Relaxed surfaces of TaNaIn2Rb4Se8 (P42/nmc)

Miller indices refer to the conventional cell with roughly a = 11.7 Å, c = 7.1 Å. A slab's termination, or an adsorbate's site, needn't be the most stable one. Unless it was free, the lattice is the bulk crystal's, which may come from another functional.

A (100) slab (4 In, 2 Na, 8 Rb, 16 Se and 2 Ta atoms), relaxed in r2SCAN+rVV10:
32
Lattice="7.086 0 0 0 11.6756 0 0 0 27.4152" pbc="T T F"
Rb 3.405 2.818 8.262
Rb 3.405 8.857 8.262
Se 5.49 0 8.809
Se 1.765 5.838 8.839
Ta 6.973 0 10.718
Se 1.32 1.932 10.744
In 7.012 5.838 10.714
Se 1.32 9.744 10.744
Se 5.217 3.916 10.816
Se 5.217 7.76 10.816
In 3.454 5.838 10.879
Na 3.442 0 10.973
Se 5.652 0 12.738
Se 1.609 5.838 12.731
Rb 3.54 2.867 13.647
Rb 3.54 8.809 13.647
Rb 0.003 2.971 13.768
Rb 0.003 8.705 13.768
Se 1.934 0 14.685
Se 4.977 5.838 14.677
Na 0.101 5.838 16.442
In 0.089 0 16.536
Se 5.412 1.922 16.599
Se 5.412 9.754 16.599
In 3.617 0 16.701
Se 2.223 3.906 16.671
Ta 3.656 5.838 16.697
Se 2.223 7.77 16.671
Se 1.778 0 18.576
Se 5.139 5.838 18.606
Rb 0.138 3.02 19.153
Rb 0.138 8.656 19.153

A (110) slab (8 In, 4 Na, 16 Rb, 32 Se and 4 Ta atoms), relaxed in r2SCAN+rVV10 with the first 24 atoms held:
64
Lattice="7.086 0 0 0 16.5117 0 0 0 31.0327" pbc="T T F"
Rb 0 0 13.344
Rb 3.543 8.256 13.344
In 3.409 4.128 13.458
In 6.952 4.128 13.458
In 0.134 12.384 13.458
In 3.677 12.384 13.458
Rb 3.543 0 13.571
Rb 0 8.256 13.571
Se 5.172 2.759 14.827
Se 1.629 5.497 14.827
Se 5.457 11.015 14.827
Se 1.914 13.753 14.827
Se 1.415 1.38 16.206
Se 4.958 6.876 16.206
Se 2.128 9.635 16.206
Se 5.671 15.132 16.206
Ta 0 0 17.585
Na 3.543 0 17.585
Rb 3.543 4.015 17.585
Rb 0 4.241 17.585
Na 0 8.256 17.585
Ta 3.543 8.256 17.585
Rb 0 12.27 17.585
Rb 3.543 12.497 17.585
Se 2.229 1.469 7.949
Se 5.772 6.787 7.949
Se 1.314 9.724 7.949
Se 4.857 15.043 7.949
Na 0 0 9.065
Na 3.543 8.256 9.065
Ta 3.543 0 9.306
Ta 0 8.256 9.306
Rb 7.05 3.968 9.409
Rb 3.507 4.288 9.409
Rb 3.579 12.224 9.409
Rb 0.036 12.544 9.409
Se 5.035 1.353 10.66
Se 1.492 6.903 10.66
Se 5.594 9.609 10.66
Se 2.051 15.159 10.66
Se 1.64 2.757 12.094
Se 5.183 5.499 12.094
Se 1.903 11.013 12.094
Se 5.446 13.755 12.094
Se 5.661 1.377 18.956
Se 2.118 6.879 18.956
Se 4.968 9.633 18.956
Se 1.425 15.134 18.956
Se 1.846 2.74 20.391
Se 5.389 5.516 20.391
Se 1.696 10.996 20.391
Se 5.239 13.771 20.391
Rb 3.543 0 21.529
Rb 0 8.256 21.529
Rb 0 0 21.787
In 0.05 4.112 21.769
In 3.593 4.144 21.769
Rb 3.543 8.256 21.787
In 3.493 12.368 21.769
In 7.036 12.4 21.769
Se 5.351 2.709 23.063
Se 1.808 5.547 23.063
Se 5.278 10.965 23.063
Se 1.735 13.803 23.063

A (111) slab (8 In, 4 Na, 16 Rb, 32 Se and 4 Ta atoms), relaxed in r2SCAN+rVV10 with the first 32 atoms held:
64
Lattice="13.6576 0 0 3.6764 13.1535 0 0 0 27.9095" pbc="T T F"
Se 9.247 8.749 11.894
Se 7.298 2.075 12.05
Se 15.817 8.539 12.266
Se 13.868 1.891 12.436
Rb 3.741 2.839 12.537
In 10.051 12.809 12.509
Rb 10.57 2.981 12.611
Na 8.143 6.179 12.611
Rb 5.716 9.377 12.611
Ta 16.81 12.756 12.611
In 14.902 6.126 12.712
Rb 12.545 9.519 12.684
Se 14.408 12.665 12.785
Se 7.48 12.577 12.955
Se 12.323 5.888 13.171
Se 5.371 5.807 13.327
Se 4.086 11.733 14.583
Se 10.791 11.652 14.739
Se 1.977 4.963 14.955
Se 8.707 4.875 15.124
Rb 10.57 8.021 15.225
In 8.213 11.414 15.197
Rb 8.869 1.406 15.299
Ta 6.305 4.784 15.299
Rb 3.741 8.163 15.299
Na 14.972 11.361 15.299
Rb 2.04 1.548 15.373
In 13.064 4.731 15.401
Se 5.571 2.495 15.474
Se 7.298 9.001 15.643
Se 12.141 2.312 15.859
Se 13.868 8.791 16.016
Rb 7.132 5.634 7.878
Se 9.033 8.415 7.96
Se 10.571 1.459 8.873
Se 5.407 8.048 9.296
Rb 14.379 10.689 9.532
Na 13.158 0.933 9.679
Rb 12.596 4.519 9.703
Se 12.431 7.806 9.722
Rb 7.575 10.874 9.71
Ta 10.054 7.583 9.928
Se 9.427 5.257 10.193
Se 11.064 11.743 10.322
In 8.762 0.746 10.393
Se 2.181 5.005 10.516
In 3.457 7.213 10.456
Se 3.889 11.579 10.651
Se 5.568 5.962 17.259
Se 7.276 12.535 17.394
In 10.677 3.64 17.516
In 6 10.327 17.454
Se 12.051 5.797 17.588
Se 13.688 12.283 17.717
Ta 13.06 9.957 17.981
Na 6.28 3.453 18.231
Rb 1.882 6.666 18.2
Se 10.683 9.734 18.188
Rb 10.518 13.021 18.206
Rb 8.736 6.851 18.378
Se 4.05 9.492 18.613
Se 8.867 2.928 19.037
Se 14.082 9.126 19.95
Rb 15.982 11.906 20.032

A (211) slab (12 In, 6 Na, 24 Rb, 48 Se and 6 Ta atoms), relaxed in r2SCAN+rVV10 with the first 38 atoms held:
96
Lattice="13.6576 0 0 6.3048 16.8255 0 0 0 28.7951" pbc="T T F"
Se 7.039 1.105 12.154
In 7.689 15.184 12.216
Na 11.295 6.854 12.296
Na 14.448 15.266 12.296
Se 12.4 4.19 12.438
In 4.397 6.936 12.376
Se 5.312 4.507 12.724
Se 15.476 7.308 12.734
Se 8.523 7.435 12.856
Rb 8.869 3.823 13.318
Rb 12.021 12.236 13.318
Rb 2.04 3.712 13.433
Rb 5.192 12.125 13.433
Se 8.723 11.259 13.832
Se 5.129 8.755 14.128
Se 15.293 11.556 14.138
In 13.203 0.539 14.318
Se 11.859 8.893 14.261
Ta 6.305 0.622 14.398
Ta 9.457 9.034 14.398
Se 3.903 0.764 14.534
In 16.216 9.117 14.477
Se 10.633 0.901 14.667
Se 6.774 14.925 14.657
Se 13.344 15.223 14.963
Rb 13.722 5.944 15.362
Rb 16.875 14.357 15.362
Rb 6.893 5.833 15.477
Rb 10.046 14.246 15.477
Se 7.239 2.221 15.939
Se 13.944 2.348 16.061
Se 10.45 5.149 16.071
In 11.365 2.72 16.42
Se 3.362 5.467 16.357
Na 4.467 2.803 16.499
Na 7.619 11.215 16.499
Se 8.723 8.551 16.642
In 14.378 11.298 16.579
Rb 13.66 14.442 7.509
Se 16.821 13.386 8.065
Se 9.056 0.224 8.446
Se 5.43 3.071 8.443
Se 12.317 3.063 8.699
In 7.827 2.29 8.781
Rb 18.726 16.126 8.838
Rb 9.314 7.458 8.888
Rb 15.893 7.611 8.975
Se 12.563 6.923 9.594
Se 8.731 4.373 10.035
Se 5.391 7.249 9.956
Se 10.366 10.563 10.035
Se 1.95 4.468 10.147
Ta 13.223 4.644 10.186
In 6.159 4.792 10.252
Ta 16.241 12.962 10.316
Se 13.83 13.084 10.521
Se 6.903 13.389 10.493
In 9.366 12.693 10.677
Rb 3.786 1.461 10.92
Se 16.964 10.738 10.877
Rb 6.857 9.963 11.082
Rb 10.701 1.455 11.209
Rb 13.617 9.791 11.176
Se 17.213 14.65 11.789
Se 0.479 0.774 11.88
Se 10.268 14.783 11.888
Se 15.317 8.932 17.041
Se 11.83 11.773 17.024
Se 4.903 11.885 17.162
Rb 5.14 8.21 17.549
Rb 8.512 16.717 17.453
Rb 15.198 16.653 17.462
Rb 11.938 8.301 17.556
In 12.725 13.958 18.013
Se 18.711 15.711 18.165
Se 8.307 13.456 18.322
Se 15.165 13.194 18.352
In 9.759 4.909 18.549
Se 13.775 5.001 18.548
Ta 2.527 5.024 18.579
Ta 5.934 13.503 18.609
Se 10.407 2.423 18.921
Se 7.226 5.452 18.907
Se 11.736 15.981 18.953
Se 3.279 2.826 19.253
Rb 13.619 1.863 19.623
Rb 6.649 2.267 19.608
In 8.265 7.622 19.816
Rb 17.115 10.326 19.872
Na 16.892 14.602 20.119
Se 3.176 6.71 20.162
Se 10.655 6.734 20.261
Se 6.913 9.575 20.337
Na 13.94 6.785 20.595
Se 5.404 12.993 20.909
Rb 8.736 12.09 21.254

A (112) slab (16 In, 8 Na, 32 Rb, 64 Se and 8 Ta atoms), relaxed in r2SCAN+rVV10 with the first 44 atoms held:
128
Lattice="16.5117 0 0 0 17.968 0 0 0 29.0085" pbc="T T F"
Se 13.753 7.369 12.371
Se 2.759 16.353 12.371
Se 5.497 7.481 12.633
Se 11.015 16.465 12.633
Se 9.635 6.017 12.718
Se 6.876 15.001 12.718
Se 1.38 6.299 13.374
Se 15.132 15.283 13.374
In 4.128 0.345 13.466
Rb 0 0.503 13.545
In 12.384 9.329 13.466
Rb 0 9.487 13.545
Rb 8.256 0.294 13.634
Rb 8.256 9.278 13.634
In 12.384 0.451 13.713
In 4.128 9.435 13.713
Se 6.876 3.482 13.806
Se 9.635 12.466 13.806
Se 2.759 2.299 14.547
Se 15.132 3.763 14.462
Se 13.753 11.283 14.547
Se 1.38 12.747 14.462
Se 11.015 2.411 14.808
Se 5.497 11.395 14.808
Ta 0 5.589 15.218
Rb 4.241 5.589 15.218
Na 8.256 5.589 15.218
Rb 12.27 5.589 15.218
Ta 0 14.573 15.218
Rb 4.241 14.573 15.218
Na 8.256 14.573 15.218
Rb 12.27 14.573 15.218
Se 11.015 8.766 15.627
Se 5.497 17.75 15.627
Se 2.759 8.879 15.888
Se 13.753 17.863 15.888
Se 15.132 7.415 15.974
Se 1.38 16.399 15.974
Se 6.876 7.696 16.629
Se 9.635 16.68 16.629
In 4.128 1.743 16.722
In 12.384 10.727 16.722
Rb 8.256 1.9 16.801
Rb 8.256 10.884 16.801
Se 0.204 1.431 7.371
Se 16.308 10.415 7.371
Rb 13.544 2.668 7.623
Rb 2.967 11.652 7.623
Se 10.85 0.538 8.269
Rb 3.686 0.811 8.294
Se 2.744 4.311 8.3
Se 5.662 9.522 8.269
Rb 12.826 9.795 8.294
Se 13.767 13.295 8.3
Se 11.373 5.964 8.811
Se 5.139 14.948 8.811
Na 9.746 3.399 8.89
Na 6.766 12.383 8.89
Ta 0.834 3.088 8.982
Ta 15.678 12.072 8.982
Se 15.522 4.59 9.541
Rb 8.294 7.658 9.515
Se 0.99 13.574 9.541
Rb 8.218 16.642 9.515
Rb 0.254 7.804 9.826
Rb 16.258 16.788 9.826
Se 7.173 4.505 9.991
Se 9.339 13.489 9.991
In 11.58 0.057 10.579
In 4.931 9.041 10.579
Se 1.522 1.842 10.935
Se 14.99 10.826 10.935
In 11.594 7.235 10.95
In 4.918 16.219 10.95
Se 5.7 0.69 11.308
Se 10.812 9.674 11.308
Se 13.798 0.963 11.544
Se 9.886 2.303 11.546
Rb 4.109 4.077 11.514
Se 2.714 9.947 11.544
Se 6.626 11.287 11.546
Rb 12.403 13.061 11.514
Rb 12.816 4.088 11.769
Rb 3.696 13.072 11.769
Ta 8.349 4.069 12.008
Ta 8.163 13.053 12.008
Na 0.162 4.077 12.109
Na 16.349 13.061 12.109
Rb 0.037 1.836 16.881
In 12.324 1.863 16.923
In 4.188 10.847 16.923
Rb 16.475 10.82 16.881
Se 1.396 4.939 17.088
Se 15.116 13.923 17.088
Se 9.747 5.141 17.687
Se 6.765 14.125 17.687
Se 5.543 3.678 17.769
Se 10.969 12.662 17.769
Na 0.746 7.589 17.97
Na 15.766 16.573 17.97
Se 13.887 3.665 18.181
Se 2.625 12.649 18.181
Ta 8.359 7.009 18.446
Ta 8.153 15.993 18.446
Rb 12.46 7.013 18.701
Rb 4.052 15.997 18.701
Se 2.69 1.134 18.827
Se 13.821 10.118 18.827
Se 11.064 1.132 19.146
Rb 4.213 6.936 19.062
Se 5.448 10.116 19.146
Rb 12.299 15.92 19.062
Se 9.665 8.882 19.165
Se 6.847 17.866 19.165
In 3.931 3.207 19.709
In 12.581 12.191 19.709
In 13.455 1.672 19.774
In 3.057 10.656 19.774
Se 15.342 0.221 20.327
Rb 8.28 3.11 20.288
Se 7.166 6.253 20.334
Se 1.17 9.205 20.327
Rb 8.232 12.094 20.288
Se 9.346 15.237 20.334
Rb 0.294 3.423 20.436
Rb 16.218 12.407 20.436
Se 3.228 4.644 21.505
Se 13.284 13.628 21.505

A (201) slab (12 In, 6 Na, 24 Rb, 48 Se and 6 Ta atoms), relaxed in r2SCAN+rVV10:
96
Lattice="11.6756 0 0 0 18.362 0 0 0 28.9632" pbc="T T F"
Se 3.896 16.159 8.072
Se 7.779 16.159 8.072
Se 5.838 1.197 8.187
Rb 3.261 3.171 8.583
Rb 8.414 3.171 8.583
Rb 2.955 12.884 8.564
Rb 8.72 12.884 8.564
Se 5.838 5.527 8.715
Se 0 11.206 8.718
Na 0 8.468 8.87
Ta 5.838 17.234 8.897
Se 0 14.825 9.422
In 5.838 7.825 9.563
In 0 17.257 9.589
Se 3.887 9.438 9.99
Se 7.788 9.438 9.99
Se 1.938 0.506 10.129
Se 9.737 0.506 10.129
Se 0 4.492 10.661
Se 5.838 13.395 10.685
Na 5.838 1.621 11.026
Rb 2.847 6.27 11.097
Rb 8.829 6.27 11.097
In 5.838 10.848 11.114
Ta 0 10.989 11.113
In 0 1.891 11.184
Rb 2.923 15.395 11.195
Rb 8.752 15.395 11.195
Se 5.838 17.177 11.364
Se 0 8.616 11.651
Se 1.96 12.047 12.014
Se 9.715 12.047 12.014
Se 3.898 3.328 12.382
Se 7.777 3.328 12.382
Se 5.838 6.804 12.711
Ta 5.838 4.43 13.271
In 5.838 13.564 13.31
Na 0 13.765 13.286
Se 0 16.642 13.301
Rb 3.05 18.273 13.311
Rb 8.626 18.273 13.311
In 0 4.644 13.357
Rb 2.995 9.046 13.413
Rb 8.681 9.046 13.413
Se 5.838 10.959 13.724
Se 0 2.084 13.773
Se 1.937 5.995 14.485
Se 9.739 5.995 14.485
Se 3.901 14.903 14.478
Se 7.774 14.903 14.478
Se 5.838 0.452 15.19
Se 0 9.939 15.239
Rb 2.843 11.852 15.55
Rb 8.833 11.852 15.55
In 5.838 16.254 15.606
Rb 2.788 2.626 15.653
Rb 8.888 2.626 15.653
Se 5.838 4.257 15.662
Na 5.838 7.133 15.677
In 0 7.334 15.653
Ta 0 16.469 15.692
Se 0 14.094 16.253
Se 1.94 17.571 16.582
Se 9.736 17.571 16.582
Se 3.878 8.851 16.949
Se 7.798 8.851 16.949
Se 5.838 12.283 17.313
Se 0 3.721 17.599
In 5.838 0.645 17.779
Rb 2.915 5.503 17.768
Rb 8.761 5.503 17.768
In 0 10.05 17.849
Na 0 0.915 17.937
Ta 5.838 9.909 17.851
Rb 2.991 14.628 17.866
Rb 8.684 14.628 17.866
Se 0 7.503 18.278
Se 5.838 16.407 18.302
Se 3.9 2.03 18.834
Se 7.776 2.03 18.834
Se 1.951 11.461 18.973
Se 9.725 11.461 18.973
In 5.838 3.641 19.375
In 0 13.073 19.4
Se 5.838 6.073 19.541
Ta 0 3.664 20.066
Na 5.838 12.431 20.093
Se 5.838 9.693 20.245
Se 0 15.372 20.248
Rb 2.882 8.014 20.399
Rb 8.793 8.014 20.399
Rb 2.577 17.727 20.38
Rb 9.099 17.727 20.38
Se 0 1.339 20.776
Se 1.941 4.74 20.891
Se 9.734 4.74 20.891

A (311) slab (16 In, 8 Na, 32 Rb, 64 Se and 8 Ta atoms), relaxed in r2SCAN+rVV10 with the first 64 atoms held:
128
Lattice="13.6576 0 0 2.6284 21.6003 0 0 0 31.9504" pbc="T T F"
Rb 13.722 9.29 13.43
In 13.203 3.785 13.457
Ta 6.305 3.882 13.519
Na 7.619 14.682 13.519
Rb 8.345 20.16 13.475
Se 3.903 4.048 13.626
Rb 6.893 9.204 13.564
In 14.378 14.779 13.582
Rb 15.173 20.074 13.609
Se 10.633 4.208 13.729
Se 11.799 15.213 13.861
Se 4.847 15.361 13.956
Se 8.723 12.097 14.177
Se 5.047 19.302 14.169
Se 0.469 1.459 14.264
Se 10.45 8.649 14.28
Se 1.635 12.464 14.396
Se 11.617 19.653 14.412
Se 7.039 1.81 14.507
Se 3.362 9.015 14.499
Se 7.239 5.751 14.72
Se 13.944 5.899 14.815
Se 15.11 16.904 14.947
Rb 10.57 1.038 15.067
In 11.365 6.333 15.095
Rb 5.192 11.909 15.112
Se 8.183 17.064 15.05
Rb 3.741 0.952 15.202
Na 4.467 6.43 15.157
Rb 12.021 11.822 15.247
Ta 5.781 17.23 15.157
In 12.54 17.327 15.219
Rb 2.04 3.657 16.749
In 9.527 8.882 16.732
Rb 10.046 14.387 16.704
Ta 2.628 8.978 16.794
Rb 3.217 14.3 16.839
Na 3.943 19.778 16.794
Rb 8.869 3.57 16.884
Se 13.884 9.144 16.9
In 10.702 19.875 16.856
Se 6.956 9.305 17.004
Se 8.123 20.31 17.135
Se 14.828 20.458 17.23
Se 12.4 2.798 17.443
Se 10.45 6.555 17.539
Se 5.047 17.193 17.452
Se 6.774 13.745 17.555
Se 5.312 3.15 17.686
Se 11.617 17.56 17.67
Se 3.362 6.906 17.782
Se 13.344 14.112 17.773
Se 3.562 10.847 17.995
Se 10.267 10.995 18.09
Se 8.806 0.4 18.221
Se 1.878 0.561 18.324
Rb 6.893 6.135 18.341
Ta 13.134 0.726 18.431
In 7.689 11.43 18.369
Na 14.448 11.527 18.431
Rb 15.173 17.005 18.386
In 6.235 0.823 18.493
Rb 13.722 6.048 18.476
Rb 8.345 16.918 18.521
Se 12.808 20.917 8.035
Na 15.072 19.558 8.761
Rb 3.993 3.826 10.012
Rb 5.672 14.611 10.001
Rb 12.197 14.747 10.126
Ta 12.399 20.462 10.315
Se 1.759 10.061 10.591
Se 10.017 20.533 10.592
Se 3.258 20.705 10.573
Se 8.522 10.245 10.748
Se 6.636 17.815 10.669
In 5.728 20.07 10.846
In 4.247 9.515 10.888
Se 8.883 14.196 10.862
Se 13.379 18.281 10.906
Se 0.537 3.662 11.025
Se 5.282 7.303 11.004
Se 15.371 14.561 11.135
Se 7.029 3.992 11.259
Se 10.838 0.588 11.626
Se 3.901 0.78 11.619
Rb 8.928 6.77 11.554
Na 8.143 1.445 11.733
Se 5.049 11.798 11.737
In 1.323 1.323 11.797
Se 11.891 11.844 11.843
Rb 3.2 17.445 11.841
Rb 9.998 17.391 11.76
Ta 9.511 12.069 11.874
In 2.462 12.209 11.922
Rb 2.116 6.578 11.976
Rb 6.27 19.572 19.866
Rb 5.205 8.831 19.978
In 5.966 14.021 20.008
In 4.422 3.344 20.082
Na 11.572 3.444 20.117
Rb 12.119 8.847 20.053
Ta 12.606 14.15 20.081
Se 10.235 14.436 20.152
Se 3.382 14.459 20.226
Rb 13.373 19.196 20.226
Se 1.886 3.851 20.437
Se 8.699 3.99 20.546
Se 12.303 0.693 20.712
Se 6.688 11.656 20.85
In 2.718 6.224 20.983
Se 8.78 7.945 20.957
Se 5.348 1.054 21.05
Se 13.21 12.003 21.087
In 4.201 16.714 21.072
Se 3.164 18.937 21.079
Se 13.645 15.935 21.247
Rb 8.982 0.848 21.449
Se 5.194 5.565 21.398
Se 1.779 8.413 21.415
Se 6.679 16.162 21.388
Se 12.016 5.792 21.687
Rb 9.908 11.532 21.719
Rb 1.74 0.627 21.838
Ta 9.643 5.844 21.807
Rb 2.811 11.625 21.801
Na 6.954 7.309 23.029
Rb 6.657 3.344 23.343
Se 8.942 5.604 24.094

A (101) slab (8 In, 4 Na, 16 Rb, 32 Se and 4 Ta atoms), relaxed in r2SCAN+rVV10 with the first 21 atoms held:
64
Lattice="11.6756 0 0 0 13.6576 0 0 0 27.8394" pbc="T T F"
In 0 10.575 11.725
Se 5.838 12.907 11.807
Se 5.838 6.177 11.998
Se 1.951 4.41 12.82
Se 9.725 4.41 12.82
Rb 2.999 1.113 13.166
Rb 8.676 1.113 13.166
Rb 2.839 7.941 13.166
Rb 8.837 7.941 13.166
Se 1.936 11.498 13.246
Se 9.739 11.498 13.246
Se 5.838 9.571 13.832
Se 5.838 2.866 14.008
In 5.838 5.445 14.524
Na 0 5.515 14.639
Na 5.838 12.343 14.639
In 0 12.413 14.754
Se 0 1.334 15.27
Se 0 8.287 15.446
Se 3.901 6.36 16.032
Se 7.774 6.36 16.032
Se 5.838 13.177 7.423
Na 5.838 10.559 8.309
In 0 8.905 8.525
Na 0 1.705 8.788
In 5.838 1.277 9.116
Se 0 11.544 9.284
Se 0 4.468 9.379
Rb 2.891 6.136 9.899
Rb 8.785 6.136 9.899
Rb 2.897 12.871 9.958
Rb 8.779 12.871 9.958
Se 3.88 2.643 10.051
Se 7.795 2.643 10.051
Se 3.936 9.707 10.365
Se 7.739 9.707 10.365
Se 0 8.057 11.198
Se 0 1.234 11.534
In 5.838 3.62 11.542
Ta 0 3.643 11.64
Ta 5.838 10.465 11.614
Rb 2.842 3.103 16.173
Rb 8.833 3.103 16.173
Rb 2.931 10.017 16.193
Rb 8.744 10.017 16.193
Se 3.866 13.511 16.552
Se 7.81 13.511 16.552
In 5.838 7.72 17.043
Se 0 11.609 17.288
Se 0 4.959 17.527
In 0 0.473 17.664
Ta 0 7.39 17.7
Ta 5.838 0.616 17.755
Se 5.838 3.022 17.971
Se 5.838 9.878 18.164
Se 1.937 8.112 18.891
Se 9.738 8.112 18.891
Rb 2.914 4.884 19.369
Rb 8.761 4.884 19.369
Rb 2.935 11.679 19.481
Rb 8.741 11.679 19.481
Se 1.236 1.569 19.668
Se 10.439 1.569 19.668
Se 5.838 13.365 19.936
